Relaxed surfaces of Te2Ni2CuCo3 (P3m1)

Miller indices refer to the conventional cell with roughly a = 4.0 Å, c = 9.6 Å. A slab's termination, or an adsorbate's site, needn't be the most stable one. Unless it was free, the lattice is the bulk crystal's, which may come from another functional.

A (0001) slab (6 Co, 2 Cu, 4 Ni and 4 Te atoms, net moment 14.6 μB), relaxed in r2SCAN with the first 6 atoms held:
16
Lattice="4.002 0 0 -2.001 3.4658 0 0 0 30.2506" pbc="T T F"
Cu 0 0 11.444
Ni 2.001 1.155 12.286
Te 0 2.311 13.368
Te 2.001 1.155 16.883
Ni 0 2.311 18.026
Co 0 0 18.762
Te 2.001 1.155 7.127
Ni 0 2.311 8.257
Co 0 0 9.013
Co 2.001 1.155 9.824
Co 0 2.311 10.726
Co 2.001 1.155 19.584
Co 0 2.311 20.485
Cu 0 0 21.197
Ni 2.001 1.155 22.045
Te 0 2.311 23.115
